Relaxed point defects in GaSbO4 (I41md)

Each is one defect in a periodic cell, named by the atoms that it adds and removes. Nearby atoms may have rearranged, and its site needn't be the most stable one. Unless it was free, the lattice is the bulk crystal's, which may come from another functional.

One interstitial Sb atom (Ga16O64Sb17, charge +5), loosely relaxed in r2SCAN:
97
Lattice="6.5091 -6.5091 6.0911 6.5091 6.5091 6.0911 -6.5091 -6.5091 6.0911" pbc="T T T"
O 1.241 0.071 1.469
Sb -1.861 -1.911 3.044
O 3.149 -1.255 3.021
O 3.23 1.309 3.03
O 0.107 -2.024 3.068
Sb 0.178 0.163 3.078
O -1.895 -3.164 4.543
Ga 3.29 0.04 4.516
O 2.091 -3.299 4.573
O 4.497 -3.198 4.559
O 1.298 0.075 4.615
O 4.507 3.314 4.606
Sb 0.18 -3.394 4.703
O 3.365 -5.217 6.044
O -3.192 -5.233 6.059
O 6.427 -4.547 6.105
O 0.1 -1.994 6.07
O 6.533 -1.932 6.125
O 3.218 -1.239 6.06
Ga 0.071 -0.029 6.107
O 6.451 1.946 6.067
O -0.055 -4.594 6.15
Sb 3.3 -3.218 6.151
O 3.336 1.285 6.157
Ga 6.702 3.117 7.504
O -1.266 -6.558 7.621
Sb -3.229 -6.478 7.641
O 1.177 -6.441 7.618
Sb 3.104 -6.333 7.588
Ga 0 -3.267 7.602
O 1.983 -3.343 7.582
O -1.961 -3.2 7.595
O 4.561 -3.192 7.616
Ga 6.525 -3.208 7.586
Sb 3.336 -0.082 7.628
O 5.306 -0.039 7.64
O 7.793 0.057 7.612
O 1.314 0.107 7.66
O 4.634 3.357 7.651
O 5.161 -6.815 7.822
O 2.911 -7.709 9.098
O 3.292 -5.184 9.134
O 6.434 -4.459 9.141
Ga 3.254 -3.231 9.097
O 0.07 -2.032 9.139
O 3.221 -1.316 9.119
O 3.433 1.21 9.118
O 0.018 -8.516 9.163
Sb -0.066 -6.502 9.189
O -0.061 -4.506 9.155
O 6.581 -2.002 9.156
Sb -0.001 -0.078 9.167
Sb 6.574 -0.017 9.184
O 6.541 2.011 9.155
O 5.155 -6.834 10.415
Ga 3.332 -0.093 10.63
O 5.26 -0.036 10.631
Ga 9.789 -0.009 10.591
O 1.345 0.105 10.586
O 1.959 -9.773 10.71
O -1.312 -6.556 10.669
O 1.219 -6.444 10.658
Ga 3.08 -6.319 10.679
Sb 0.004 -3.262 10.701
O 2.011 -3.316 10.676
O 8.514 -3.277 10.688
O 4.517 -3.197 10.653
Sb 6.517 -3.223 10.713
O 7.83 0.07 10.676
Sb -0.082 -9.698 10.776
O 3.24 -7.738 12.136
O 6.401 -4.571 12.13
Ga 0.075 -0.012 12.068
Ga 6.482 -0.029 12.131
Sb 3.25 -9.745 12.249
Ga -0.015 -6.503 12.16
O 3.354 -5.237 12.201
Sb 3.287 -3.229 12.198
Sb 9.763 -3.229 12.224
O 0.086 -1.975 12.18
O 6.529 -1.951 12.173
O 3.219 -1.236 12.194
O 9.735 -1.221 12.251
O 8.403 -3.267 13.632
Ga 6.399 -3.189 13.615
O 1.964 -9.782 13.696
O 5.302 -6.56 13.692
Sb 3.28 -6.517 13.747
O 2.037 -3.304 13.689
O 4.538 -3.197 13.7
Ga 3.255 -9.747 15.193
O 3.248 -7.798 15.215
O 3.355 -5.222 15.206
Ga 8.584 -4.169 15.196
Ga 3.289 -3.242 15.173
O 6.665 -4.486 15.251
O 5.258 -6.55 16.741

One interstitial Sb atom (Ga16O64Sb17, charge +3), loosely relaxed in r2SCAN:
97
Lattice="6.5091 -6.5091 6.0911 6.5091 6.5091 6.0911 -6.5091 -6.5091 6.0911" pbc="T T T"
O 1.196 -0.086 1.56
O 3.178 1.317 3.023
O -0.138 -1.809 3.416
Ga 3.234 0.054 4.54
O -1.999 -3.333 4.573
O 4.514 -3.292 4.585
O 2.019 -3.235 4.558
O 1.29 0.097 4.596
O 4.51 3.166 4.598
Sb 0.013 -3.274 4.702
Ga 6.39 -0.071 5.996
Ga -0.023 -6.498 6.083
O 3.237 -5.252 6.108
O -3.333 -5.236 6.123
O 0.034 -4.545 6.139
O 6.528 -4.474 6.116
Sb -3.242 -3.26 6.131
Sb 3.244 -3.234 6.14
O 6.459 -1.954 6.059
O -0.019 -1.941 6.122
O 3.272 -1.227 6.088
Ga 0.023 0.023 6.064
O 3.22 1.273 6.114
O 5.272 -6.689 7.641
O -1.278 -6.473 7.633
O 1.228 -6.546 7.621
O -1.965 -3.224 7.604
Ga 0.006 -3.199 7.585
O 1.963 -3.207 7.604
O 4.538 -3.24 7.597
Ga 6.507 -3.179 7.562
O 1.244 0.004 7.628
O 5.25 0.034 7.625
O 7.739 -0.046 7.63
Ga 7.906 1.822 7.614
O 4.368 3.251 7.595
Sb 6.189 3.978 7.576
Sb -3.282 -6.478 7.664
Sb 3.209 -6.519 7.651
Sb 3.23 0.008 7.657
O 9.513 1.339 8.948
Ga 3.132 -9.753 9.126
Ga -3.106 -9.643 9.133
O 3.26 -7.789 9.143
O 3.242 -5.21 9.097
O 0.033 -4.5 9.106
O 6.53 -4.425 9.104
Ga -3.233 -3.266 9.08
Ga 3.235 -3.229 9.066
O -0.022 -1.974 9.126
O 6.462 -1.997 9.147
O 3.276 -1.258 9.144
O 3.224 1.317 9.111
O 6.626 1.968 9.139
O -0.045 -8.488 9.159
O -3.227 -7.743 9.154
Sb -0.019 -6.501 9.168
Sb 6.488 -6.351 9.266
Sb 6.403 -0.057 9.252
Ga 3.214 -6.466 10.598
O -1.322 -6.415 10.629
Sb 0.022 -3.283 10.624
O 4.535 -3.285 10.604
O 8.494 -3.201 10.604
Ga 9.712 0.042 10.629
Ga 3.218 0.064 10.613
Sb 0.002 -9.751 10.684
O 1.991 -9.722 10.692
O 1.254 -6.496 10.655
O 5.172 -6.29 10.716
O 2.029 -3.214 10.691
Sb 6.522 -3.236 10.709
O 7.762 -0.029 10.658
O 1.28 0.082 10.654
O 5.167 0.076 10.706
O -0.161 -1.763 11.824
Ga -0.027 -12.838 12.088
O 3.308 -7.745 12.137
O 0.116 -4.529 12.211
O 6.554 -4.503 12.175
Sb 9.65 -3.251 12.17
Sb 3.41 -3.155 12.165
O 6.443 -1.94 12.152
O 3.289 -1.193 12.172
O 9.781 -1.247 12.17
O 3.036 -5.191 12.323
O 1.974 -9.637 13.685
Sb 3.375 -6.643 13.737
O 5.291 -6.431 13.708
O 4.604 -3.253 13.7
Ga 6.525 -3.226 13.664
O 8.425 -3.175 13.683
O 2.118 -3.024 13.656
O 6.558 -4.471 15.226
O 3.32 -7.79 15.27
Sb 6.523 -6.478 15.275
O 5.163 -6.289 16.67

One interstitial Sb atom (Ga16O64Sb17, charge +4, atomic moments summing to 0.9 μB), loosely relaxed in r2SCAN:
97
Lattice="6.5091 -6.5091 6.0911 6.5091 6.5091 6.0911 -6.5091 -6.5091 6.0911" pbc="T T T"
O 1.202 -0.067 1.545
O 3.2 1.324 3.028
O 3.265 -1.226 3.063
O -0.067 -1.895 3.195
O -1.988 -3.309 4.546
O 2.014 -3.252 4.544
Ga 3.227 0.066 4.541
O 4.51 -3.3 4.593
O 1.272 0.063 4.556
O 4.526 3.191 4.625
Sb 0.012 -3.265 4.691
Ga 6.386 -0.119 6.01
Ga -0.025 -6.485 6.08
O -3.308 -5.234 6.118
O 3.216 -5.238 6.104
O 0.013 -4.53 6.133
Sb -3.246 -3.271 6.118
Sb 3.246 -3.226 6.148
O 6.457 -1.977 6.058
O -0.011 -1.923 6.077
O 3.267 -1.217 6.079
O 3.224 1.295 6.116
O 6.629 2.085 6.257
O 5.244 -6.596 7.63
O -1.282 -6.477 7.634
O 1.22 -6.526 7.625
O -1.967 -3.152 7.598
Ga 0.004 -3.182 7.574
O 1.951 -3.182 7.602
O 4.537 -3.237 7.597
Ga 6.511 -3.199 7.564
O 7.746 -0.137 7.628
O 1.243 0.008 7.624
O 5.245 0.059 7.605
Ga 8.122 1.673 7.623
O 4.436 3.305 7.613
Sb 6.301 3.677 7.579
Sb -3.282 -6.47 7.667
Sb 3.209 -6.497 7.659
Sb 3.22 0.019 7.653
O 6.626 2.057 9.006
Ga 3.138 -9.732 9.13
O 3.231 -7.774 9.145
O 3.22 -5.19 9.112
O 0.008 -4.483 9.101
O 6.532 -4.43 9.108
Ga -3.241 -3.278 9.086
Ga 3.239 -3.22 9.058
O -0.024 -1.955 9.147
O 3.284 -1.247 9.145
O 3.228 1.332 9.104
Ga -3.122 -9.619 9.164
O -0.045 -8.481 9.17
Sb -0.025 -6.487 9.174
Sb 6.472 -6.362 9.215
O 6.455 -2.01 9.152
O 9.829 -1.313 9.236
Sb 6.379 -0.085 9.233
Ga 3.204 -6.452 10.593
O -1.318 -6.377 10.649
Sb 0.012 -3.261 10.618
O 4.525 -3.28 10.603
O 8.494 -3.216 10.617
Ga 3.21 0.076 10.606
O 7.745 0.052 10.624
Ga 9.713 0.056 10.638
Sb -0.001 -9.766 10.69
O 1.988 -9.737 10.684
O 1.232 -6.42 10.694
O 5.179 -6.364 10.684
O 2.005 -3.219 10.69
Sb 6.516 -3.245 10.709
O 1.269 0.048 10.682
O 5.167 0.115 10.695
O -0.09 -1.838 12.025
Ga -0.05 -12.86 12.128
O 3.303 -7.762 12.094
Ga 6.543 -6.468 12.13
Sb 3.383 -3.123 12.148
O 0.025 -10.994 12.205
O 6.514 -4.498 12.19
Sb 9.659 -3.227 12.182
O 6.444 -1.934 12.15
O 3.262 -1.182 12.175
O 9.757 -1.232 12.175
O 3.053 -5.19 12.351
O 1.984 -9.632 13.684
Sb 3.437 -6.771 13.747
O 5.319 -6.455 13.705
O 4.529 -3.217 13.713
Ga 6.51 -3.199 13.667
O 8.443 -3.181 13.691
O 1.929 -3.008 13.675
O 3.052 -5.204 15.027
O 6.527 -4.465 15.213
Sb 6.539 -6.462 15.289
O 5.177 -6.352 16.696

O in place of one Ga atom (Ga15O65Sb16, charge +1, atomic moments summing to 1.7 μB), loosely relaxed in r2SCAN:
96
Lattice="6.5091 -6.5091 6.0911 6.5091 6.5091 6.0911 -6.5091 -6.5091 6.0911" pbc="T T T"
O 1.273 -0.005 1.579
O 0.002 -2.025 3.05
O 1.283 0.005 4.541
Ga 3.245 0.002 4.516
O 2.008 -3.274 4.568
O 4.526 -3.264 4.59
O -2.007 -3.244 4.572
Sb -0.002 -3.241 4.613
O 4.512 3.26 4.563
O -3.222 -5.254 6.102
O 3.26 -5.277 6.089
O -0.014 -4.539 6.072
O 6.444 -4.509 6.091
Sb -3.231 -3.258 6.138
Sb 3.246 -3.264 6.123
O 0.009 -1.957 6.073
O 3.277 -1.256 6.085
O 3.284 1.255 6.087
O 6.506 2.072 6.088
Ga 0.004 -3.246 7.534
O -1.27 -6.527 7.628
O 1.237 -6.513 7.616
O 1.972 -3.255 7.593
O 4.556 -3.267 7.581
O -1.958 -3.224 7.613
Ga 6.525 -3.231 7.597
O 1.289 0.013 7.551
Sb 3.287 -0.001 7.631
O 5.285 0.024 7.598
O 7.772 0.036 7.637
O 4.551 3.286 7.593
Sb -3.302 -6.506 7.665
Sb 3.247 -6.507 7.692
O 5.168 -6.508 7.746
Ga 6.495 3.202 7.66
O 0.007 -8.518 9.127
O -3.22 -7.809 9.142
Sb 6.511 -6.499 9.13
O -3.221 -5.212 9.134
O -0.003 -4.521 9.079
O 6.507 -4.477 9.142
Ga -3.259 -3.269 9.096
Ga 3.258 -3.26 9.091
O 0.041 -2.003 9.118
O 3.287 -1.294 9.097
Sb 0.117 0.006 9.107
O 3.292 1.291 9.102
O 3.171 -7.808 9.16
Sb -0.009 -6.522 9.167
O 3.188 -5.202 9.153
O 6.507 -1.993 9.15
O 9.769 -1.281 9.162
Sb 6.496 -0.009 9.175
O 6.499 1.986 9.169
O 1.392 0.08 10.528
Ga 3.265 -6.503 10.629
O 5.224 -6.51 10.638
Sb -0.011 -3.319 10.599
Ga 3.308 0 10.62
O 5.22 -0.01 10.648
O 1.999 -9.797 10.684
Sb 0.017 -9.714 10.684
O -1.276 -6.479 10.654
O 1.272 -6.468 10.657
O 4.485 -3.25 10.667
Sb 6.497 -3.262 10.704
O 1.972 -3.215 10.675
O 8.51 -3.249 10.668
O 7.742 0 10.667
Ga 9.615 -0.027 10.663
O -0.321 -0.487 11.79
O -0.14 -1.873 12.048
Ga 0.015 -6.5 12.136
Ga 6.508 -6.503 12.089
O 0.019 -8.452 12.173
O 3.254 -7.753 12.208
O 3.255 -5.252 12.214
O 6.493 -4.545 12.173
Sb 9.754 -3.256 12.22
Sb 3.242 -3.242 12.228
O 6.496 -1.973 12.171
O 9.746 -1.254 12.199
O 3.249 -1.249 12.187
Ga 6.465 -0.005 12.162
O 1.971 -9.766 13.686
O 5.289 -6.52 13.737
O 4.527 -3.265 13.702
Ga 6.498 -3.261 13.65
O 8.471 -3.279 13.697
O 1.937 -3.239 13.692
Sb 3.275 -6.508 13.77
Ga 3.259 -3.252 15.191
Ga 9.76 -3.247 15.187
O 3.323 -5.248 15.281
O 6.466 -4.516 15.256
O 5.301 -6.764 16.778

O in place of one Ga atom (Ga15O65Sb16, charge -1), loosely relaxed in r2SCAN:
96
Lattice="6.5091 -6.5091 6.0911 6.5091 6.5091 6.0911 -6.5091 -6.5091 6.0911" pbc="T T T"
O 1.344 -0.118 1.736
O -0.04 -2.042 3.078
Sb -0.023 -0.028 3.06
Ga 3.233 -0.015 4.541
O -2.009 -3.274 4.584
Sb 0.003 -3.272 4.611
O 2.01 -3.256 4.578
O 4.511 -3.282 4.583
O 1.273 -0.016 4.574
O 4.48 3.251 4.576
O -5.812 -5.963 5.792
Ga -0.003 -0.011 6.036
O -3.194 -5.265 6.126
O 3.21 -5.264 6.103
O 0.009 -4.545 6.093
Sb -3.247 -3.268 6.135
Sb 3.253 -3.279 6.138
O 0.002 -1.98 6.084
O 6.495 -2.036 6.083
O 3.24 -1.265 6.128
O 3.239 1.235 6.118
O 6.487 1.918 6.091
Ga 6.506 3.309 7.541
O -1.241 -6.509 7.619
O 1.265 -6.497 7.636
O 4.56 -3.285 7.6
Ga 6.522 -3.271 7.603
O -1.965 -3.229 7.609
Ga 0.007 -3.242 7.584
O 1.975 -3.238 7.612
O 5.228 -0.057 7.64
O 7.723 -0.039 7.597
O 4.528 3.248 7.605
Sb -3.264 -6.532 7.702
Sb 3.309 -6.516 7.665
O 5.231 -6.488 7.685
O 1.199 0.016 7.677
Sb 3.21 -0.005 7.682
O -0.001 -8.491 9.096
O 3.212 -7.814 9.141
O 3.202 -5.22 9.142
O 6.512 -4.502 9.147
Ga -3.256 -3.272 9.098
Ga 3.247 -3.27 9.104
O 6.512 -2.006 9.146
O 9.683 -1.311 9.085
O 3.296 1.286 9.145
O 9.7 1.287 9.089
O 6.503 1.992 9.136
O -3.143 -7.83 9.169
Sb -0.001 -6.478 9.178
O -3.184 -5.223 9.159
O -0.012 -4.481 9.162
O 0.039 -1.991 9.16
O 3.192 -1.273 9.182
Sb 6.514 0.002 9.171
Sb -0.001 -9.715 10.619
Ga 3.246 -6.512 10.61
O 7.799 0.002 10.64
Ga 9.752 -0.013 10.606
O 1.298 0.337 10.604
O 1.998 -9.793 10.662
O 1.267 -6.554 10.659
O -1.29 -6.548 10.657
O 5.209 -6.514 10.659
O 2.01 -3.284 10.659
Sb 6.506 -3.265 10.697
O 8.506 -3.275 10.667
Sb -0.013 -3.239 10.746
O 4.502 -3.243 10.667
Ga 3.366 0.028 10.653
O 5.265 -0.014 10.666
O 0.007 -11.103 12.051
Ga -0.037 -6.519 12.141
O 3.212 -7.779 12.178
O 3.219 -5.263 12.18
O 6.5 -4.551 12.162
Sb 9.757 -3.25 12.229
Sb 3.226 -3.247 12.218
O 0.038 -2.003 12.16
O 6.524 -1.971 12.163
O 9.702 -1.257 12.197
O 3.244 -1.235 12.181
Ga 6.555 -0.005 12.159
Ga 6.501 -3.262 13.632
O 1.957 -9.835 13.68
Sb 3.213 -6.517 13.727
O 5.208 -6.524 13.654
O 1.97 -3.253 13.705
O 4.535 -3.26 13.668
O 8.464 -3.294 13.698
O 6.455 -4.485 15.199
Ga 3.255 -3.263 15.178
Ga 9.767 -3.249 15.181
Sb 6.346 -6.512 15.277
O 5.103 -6.523 16.657

O in place of one Ga atom (Ga15O65Sb16, charge -3), relaxed in r2SCAN:
96
Lattice="6.5091 -6.5091 6.0911 6.5091 6.5091 6.0911 -6.5091 -6.5091 6.0911" pbc="T T T"
O 1.3 -0.003 1.597
Sb 0.004 -0.009 3.013
O 0.014 -2.034 3.071
O 1.285 -0.008 4.544
Ga 3.254 -0.009 4.52
O -1.985 -3.262 4.588
Sb 0.01 -3.258 4.62
O 2.009 -3.254 4.591
O 4.502 -3.244 4.575
O 4.494 3.236 4.601
Ga -0.032 -6.508 6.091
O -3.19 -5.26 6.115
O 3.151 -5.257 6.128
O 0.005 -4.539 6.098
Sb -3.244 -3.268 6.146
Sb 3.27 -3.28 6.141
O 0.008 -1.971 6.087
O 3.289 -1.268 6.089
O 3.285 1.239 6.091
Sb 3.255 3.246 6.153
Ga 6.534 -3.29 7.542
O -1.264 -6.499 7.643
O 4.545 -3.278 7.608
O -1.944 -3.243 7.612
Ga 0.01 -3.232 7.603
O 1.967 -3.213 7.612
O 1.312 -0.017 7.552
Sb 3.3 -0.013 7.641
O 5.286 -0.004 7.609
O 7.787 -0.009 7.635
O 4.546 3.262 7.614
Ga 6.528 3.268 7.56
Sb -3.299 -6.513 7.672
O 1.233 -6.471 7.654
Sb 3.288 -6.523 7.675
O 5.201 -6.528 7.707
O -3.199 -7.815 9.144
O -3.201 -5.215 9.147
O 3.212 -5.217 9.146
Ga -3.23 -3.263 9.109
Ga 3.262 -3.268 9.099
O 6.514 -2.004 9.14
O 3.353 -1.312 9.089
O 9.715 -1.312 9.1
O 3.341 1.287 9.094
O 6.518 1.993 9.15
Ga 3.255 3.251 9.1
O 0.005 -8.497 9.168
O 3.196 -7.814 9.158
Sb 0 -6.493 9.198
O 0.004 -4.471 9.181
O 6.517 -4.493 9.151
O -0.021 -1.978 9.173
Sb 0.192 0.028 9.186
Sb 6.508 -0.005 9.163
O 9.659 1.268 9.151
O 1.308 -6.496 10.649
Ga 3.271 -6.514 10.62
O 5.234 -6.514 10.634
O 1.451 -0.051 10.565
Ga 9.611 -0.06 10.649
Ga 3.282 -0.009 10.614
Sb 0.021 -9.796 10.727
O 2.049 -9.752 10.674
O -1.285 -6.497 10.655
O 2.039 -3.264 10.664
O 4.52 -3.262 10.679
Sb 6.517 -3.261 10.697
O 8.515 -3.268 10.673
O 5.228 -0.003 10.65
O 7.733 -0.016 10.673
Sb 0.009 -3.214 10.759
O 11.335 -0.513 11.112
Ga 0.039 -6.514 12.137
Ga 6.502 -6.508 12.109
O 0.062 -10.981 12.193
O 0.015 -8.428 12.164
O 3.279 -7.761 12.202
O 3.272 -5.261 12.2
O 0.013 -4.599 12.177
O 6.522 -4.541 12.165
Sb 3.258 -3.248 12.238
O 0.106 -2.039 12.222
O 6.501 -1.97 12.18
O 3.333 -1.262 12.213
O 9.474 -1.318 12.312
O 2.001 -9.768 13.716
O 5.315 -6.5 13.708
O 2.004 -3.279 13.726
O 4.563 -3.302 13.705
O 8.482 -3.344 13.706
Ga 6.528 -3.248 13.673
Sb 3.314 -6.507 13.767
O 6.659 -4.44 15.188
Ga 3.279 -3.273 15.202
O 5.341 -5.889 16.469

O in place of one Ga atom (Ga15O65Sb16, charge -2, atomic moments summing to 0.9 μB), loosely relaxed in r2SCAN:
96
Lattice="6.5091 -6.5091 6.0911 6.5091 6.5091 6.0911 -6.5091 -6.5091 6.0911" pbc="T T T"
O 1.289 0 1.608
O 0.024 -2.031 3.068
Sb 0.029 -0.004 3.058
Ga 3.263 -0.003 4.516
Sb 0.004 -3.258 4.609
O 2.006 -3.274 4.584
O 4.5 -3.257 4.565
O -1.994 -3.249 4.578
O 1.3 0 4.571
O 4.504 3.268 4.571
O -3.204 -5.26 6.105
O 3.221 -5.27 6.094
O -0.014 -4.546 6.084
Sb -3.248 -3.27 6.134
Sb 3.272 -3.268 6.129
O 0.009 -1.974 6.082
O 3.283 -1.259 6.086
O 3.292 1.253 6.086
Sb 3.268 3.262 6.129
Ga 6.522 -3.293 7.544
O -1.265 -6.517 7.632
O 1.244 -6.509 7.615
O 4.539 -3.27 7.609
O -1.956 -3.232 7.607
Ga 0.004 -3.247 7.579
O 1.968 -3.247 7.589
O 1.295 0.001 7.554
Sb 3.286 -0.004 7.636
O 5.273 -0.012 7.605
O 7.779 -0.001 7.638
O 4.54 3.279 7.605
Ga 6.521 3.263 7.557
Sb -3.309 -6.512 7.665
Sb 3.28 -6.513 7.677
O 5.174 -6.495 7.84
O 0.012 -8.521 9.146
O -3.216 -7.811 9.14
O 3.179 -7.813 9.145
O -3.206 -5.212 9.14
O 3.176 -5.211 9.145
O 0.004 -4.503 9.146
Ga -3.246 -3.264 9.098
Ga 3.256 -3.265 9.092
O 6.514 -2.002 9.14
O 3.303 -1.303 9.09
O 9.72 -1.292 9.134
O 3.324 1.298 9.086
O 9.727 1.286 9.131
O 6.502 1.991 9.143
Sb 0.008 -6.514 9.175
O 6.532 -4.486 9.157
O 0.011 -2.007 9.153
Sb 0.15 0.003 9.168
Sb 6.489 -0.008 9.16
O 1.399 0.021 10.543
O -1.28 -6.516 10.635
O 1.3 -6.509 10.642
Ga 3.274 -6.51 10.616
Ga 3.249 -0.002 10.605
O 5.208 -0.01 10.64
Ga 9.613 -0.002 10.623
Sb 0.018 -9.76 10.721
O 2.034 -9.761 10.661
O 5.237 -6.516 10.664
Sb 0.02 -3.274 10.725
O 2.034 -3.277 10.66
O 4.515 -3.259 10.669
Sb 6.513 -3.258 10.697
O 8.517 -3.253 10.673
O 7.733 0.004 10.662
O 12.098 -0.097 11.727
Ga 0.025 -6.518 12.128
Ga 6.504 -6.511 12.124
O 0.007 -10.968 12.165
O 0.015 -8.424 12.171
O 3.267 -7.763 12.2
O 3.275 -5.262 12.2
O 0.002 -4.61 12.174
O 6.511 -4.54 12.171
Sb 3.258 -3.246 12.226
O 0.051 -2.078 12.178
O 6.506 -1.969 12.172
O 3.292 -1.255 12.194
O 9.702 -1.247 12.185
Ga 6.457 -0.003 12.16
O 1.989 -9.762 13.702
O 5.297 -6.516 13.743
O 1.99 -3.279 13.707
O 4.552 -3.271 13.695
Ga 6.513 -3.263 13.667
O 8.478 -3.277 13.682
Sb 3.284 -6.513 13.754
O 6.517 -4.498 15.228
Ga 3.264 -3.251 15.189
Ga 9.765 -3.251 15.183
O 5.088 -6.475 16.536

O in place of one Sb atom (Ga16O65Sb15, charge +1), loosely relaxed in r2SCAN:
96
Lattice="6.5091 -6.5091 6.0911 6.5091 6.5091 6.0911 -6.5091 -6.5091 6.0911" pbc="T T T"
O 1.297 -0.014 1.432
O -0.031 -1.914 3.157
O -0.2 -0.444 3.476
Ga 3.259 -0.011 4.498
O -1.993 -3.248 4.577
O 1.989 -3.245 4.575
O 4.492 -3.249 4.573
O 4.504 3.255 4.569
Sb -0.003 -3.288 4.676
O 1.323 0.021 4.657
O -3.21 -5.243 6.068
O 3.215 -5.247 6.082
O -0.001 -4.561 6.122
O 6.497 -4.534 6.082
Sb -3.251 -3.257 6.12
Sb 3.245 -3.259 6.132
O 0.018 -1.961 6.107
O 6.502 -1.973 6.093
O 3.256 -1.253 6.106
Ga 0.113 0.009 6.125
O 3.243 1.245 6.092
Ga 6.51 -6.505 6.153
O 5.191 -6.557 7.529
Ga 6.503 3.23 7.512
Sb -3.31 -6.509 7.623
O -1.278 -6.539 7.592
O 1.249 -6.525 7.623
Sb 3.28 -6.516 7.638
Ga -0.002 -3.254 7.6
O 1.962 -3.264 7.613
Ga 6.513 -3.297 7.611
O -1.963 -3.234 7.596
O 4.53 -3.244 7.602
O 5.266 0.037 7.615
O 7.774 0.045 7.597
O 4.543 3.267 7.594
O 1.27 0.006 7.667
Sb 3.27 0.001 7.659
O -0.015 -8.524 9.132
O -3.269 -7.806 9.11
O 3.23 -7.804 9.138
Sb -0.049 -6.524 9.141
O -3.226 -5.223 9.108
O -0.02 -4.519 9.134
O 6.481 -4.454 9.124
Ga -3.259 -3.258 9.087
Ga 3.259 -3.265 9.097
O 6.525 -1.939 9.134
O 3.262 -1.287 9.126
O 3.267 1.294 9.124
O 6.51 2.093 9.131
Ga 3.25 3.249 9.09
O 3.248 -5.248 9.151
O 0.002 -2.004 9.151
Sb 6.527 0.026 9.163
O 5.392 -6.773 10.514
O -1.313 -6.53 10.635
O 1.206 -6.52 10.639
Ga 3.07 -6.527 10.587
Sb 6.512 -3.288 10.643
O 4.496 -3.25 10.65
Ga 3.257 0.003 10.615
O 5.236 0.042 10.632
Ga 9.769 0.003 10.611
O 7.803 0.052 10.637
Sb -0.009 -9.757 10.7
O 2 -9.758 10.662
Sb -0.007 -3.266 10.682
O 1.992 -3.279 10.657
O 8.522 -3.27 10.651
O 1.288 0 10.665
O 3.279 -7.744 12.142
Ga -0.036 -6.531 12.139
O 3.309 -5.283 12.129
O -0.019 -4.563 12.143
O 6.515 -1.998 12.133
Ga 6.51 -0.037 12.132
O 6.472 -4.571 12.154
Sb 3.256 -3.257 12.2
Sb 9.752 -3.25 12.21
O 0.005 -1.986 12.167
O 3.29 -1.266 12.153
O 9.702 -1.261 12.161
Ga 6.5 -3.266 13.643
O 1.979 -9.742 13.68
Sb 3.275 -6.506 13.724
O 5.283 -6.52 13.709
O 1.956 -3.269 13.675
O 4.533 -3.265 13.68
O 8.469 -3.272 13.686
O 3.256 -7.79 15.199
O 3.27 -5.217 15.198
O 6.498 -4.505 15.239
Ga 3.251 -3.255 15.176
Sb 6.505 -6.505 15.309
O 5.213 -6.518 16.759

O in place of one Sb atom (Ga16O65Sb15, charge -1, atomic moments summing to 1.7 μB), loosely relaxed in r2SCAN:
96
Lattice="6.5091 -6.5091 6.0911 6.5091 6.5091 6.0911 -6.5091 -6.5091 6.0911" pbc="T T T"
O 1.295 0.005 1.46
O 0.005 -2.122 3.029
Ga 3.355 0.001 4.487
O -2.012 -3.259 4.564
O 2.018 -3.262 4.564
Sb 0.003 -3.242 4.566
O 4.51 -3.236 4.57
O 1.106 0.001 4.583
O 4.51 3.242 4.57
O -3.209 -5.244 6.078
O 3.214 -5.244 6.077
O 0.001 -4.528 6.054
Sb -3.233 -3.255 6.117
Sb 3.239 -3.255 6.116
O 0.004 -1.962 6.088
O 3.185 -1.227 6.052
O 3.188 1.231 6.052
Ga 6.508 -6.508 6.167
Ga 0.001 0.001 6.219
O 5.214 -6.506 7.546
Sb -3.3 -6.507 7.632
O -1.261 -6.509 7.61
O 1.266 -6.507 7.608
Sb 3.305 -6.507 7.631
Ga 0.002 -3.254 7.559
Ga 6.512 -3.279 7.597
O -1.955 -3.248 7.603
O 1.96 -3.25 7.601
O 4.518 -3.217 7.576
Sb 3.261 0.002 7.642
O 5.247 0.001 7.586
O 7.776 0.003 7.587
O 4.518 3.222 7.576
Ga 6.512 3.281 7.596
O 1.254 0.003 7.678
O 0.004 -8.51 9.136
O -3.25 -7.789 9.131
O 3.251 -7.789 9.131
Sb 0.004 -6.508 9.141
O -3.247 -5.227 9.132
O 3.251 -5.226 9.131
O 0.002 -4.506 9.137
O 6.512 -4.384 9.121
Ga 3.261 -3.256 9.086
O 6.512 -1.936 9.125
O 3.253 -1.284 9.112
O 3.255 1.287 9.113
O 6.51 1.939 9.125
Ga 3.261 3.259 9.086
O 0.004 -2.004 9.159
Sb 6.511 0.001 9.169
Sb 0.003 0.001 9.256
O 6.504 -6.505 9.818
O -1.257 -6.51 10.637
O 1.263 -6.507 10.638
Ga 3.163 -6.507 10.578
Ga 3.264 0 10.615
O 5.218 0 10.645
O 7.804 0.002 10.645
Ga 9.758 0.001 10.615
Sb 0.004 -9.754 10.709
O 2.006 -9.748 10.662
O 5.395 -6.511 10.682
Sb 0.004 -3.261 10.709
O 2.006 -3.269 10.662
Sb 6.512 -3.265 10.656
O 4.496 -3.245 10.655
O 8.527 -3.247 10.655
O 1.301 0.002 10.683
O 3.326 -7.737 12.144
Ga 0.003 -6.508 12.142
O 3.327 -5.278 12.144
O 6.512 -1.979 12.146
Ga 6.51 0.001 12.123
O 0.002 -11.036 12.174
O 0.004 -8.468 12.175
O 0.002 -4.547 12.175
O 6.511 -4.545 12.178
Sb 3.276 -3.251 12.208
Sb 9.748 -3.25 12.207
O 0.005 -1.98 12.175
O 3.299 -1.262 12.17
O 9.72 -1.262 12.168
Ga 6.512 -3.254 13.65
O 1.996 -9.729 13.667
Sb 3.253 -6.507 13.734
O 1.996 -3.288 13.667
O 4.554 -3.257 13.694
O 8.469 -3.259 13.693
O 5.259 -6.508 13.771
Ga 3.251 -9.765 15.177
O 3.258 -7.794 15.203
O 3.261 -5.222 15.204
Ga 3.251 -3.251 15.177
O 6.511 -4.503 15.251
O 5.211 -6.509 16.772
